Relaxed structures: Mg2PCl

Films of Mg2PCl with (11-20) faces were cut to different thicknesses. Each has the bulk's composition, and bare surfaces. Indices refer to the conventional cell of the ordered crystal (P3m1). The in-plane lattice was held at the bulk's, and all atoms relaxed.

The (11-20) surface of Mg2PCl (P3m1), 4.0 Å film, relaxed in PBE (VASP):
8
Lattice="6.5138 0 0 0 6.8438 0 0 0 14.9756" pbc="T T F"
P 3.503 3.208 6.358
Cl 0.054 6.17 6.385
Mg 2.269 5.288 6.939
Mg 4.93 1.303 7.237
Mg 4.93 4.725 7.738
Mg 2.269 1.866 8.037
Cl 0.054 2.748 8.591
P 3.503 6.63 8.617

The (11-20) surface of Mg2PCl (P3m1), 5.9 Å film, relaxed in PBE (VASP):
12
Lattice="6.5138 0 0 0 6.8438 0 0 0 16.9513" pbc="T T F"
Cl 0.214 6.47 6.017
P 3.431 3.191 6.373
Mg 2.32 5.366 6.594
Mg 4.946 1.242 6.769
Mg 2.431 2.136 8.476
Cl 6.491 2.384 8.476
Mg 4.483 4.209 8.476
P 3.557 6.639 8.476
Mg 4.946 1.242 10.182
Mg 2.32 5.366 10.357
P 3.431 3.191 10.578
Cl 0.214 6.47 10.934

The (11-20) surface of Mg2PCl (P3m1), 7.9 Å film, relaxed in PBE (VASP):
16
Lattice="6.5138 0 0 0 6.8438 0 0 0 18.9269" pbc="T T F"
Cl 0.189 6.483 5.973
P 3.602 3.302 6.428
Mg 2.297 5.398 6.579
Mg 5.004 1.239 6.906
Mg 2.417 2.205 8.351
P 3.426 6.713 8.385
Mg 4.6 4.407 8.468
Cl 6.493 2.191 8.757
Cl 6.493 5.612 10.17
Mg 4.6 0.985 10.459
P 3.426 3.291 10.542
Mg 2.417 5.627 10.576
Mg 5.004 4.661 12.021
Mg 2.297 1.976 12.347
P 3.602 6.724 12.499
Cl 0.189 3.061 12.954
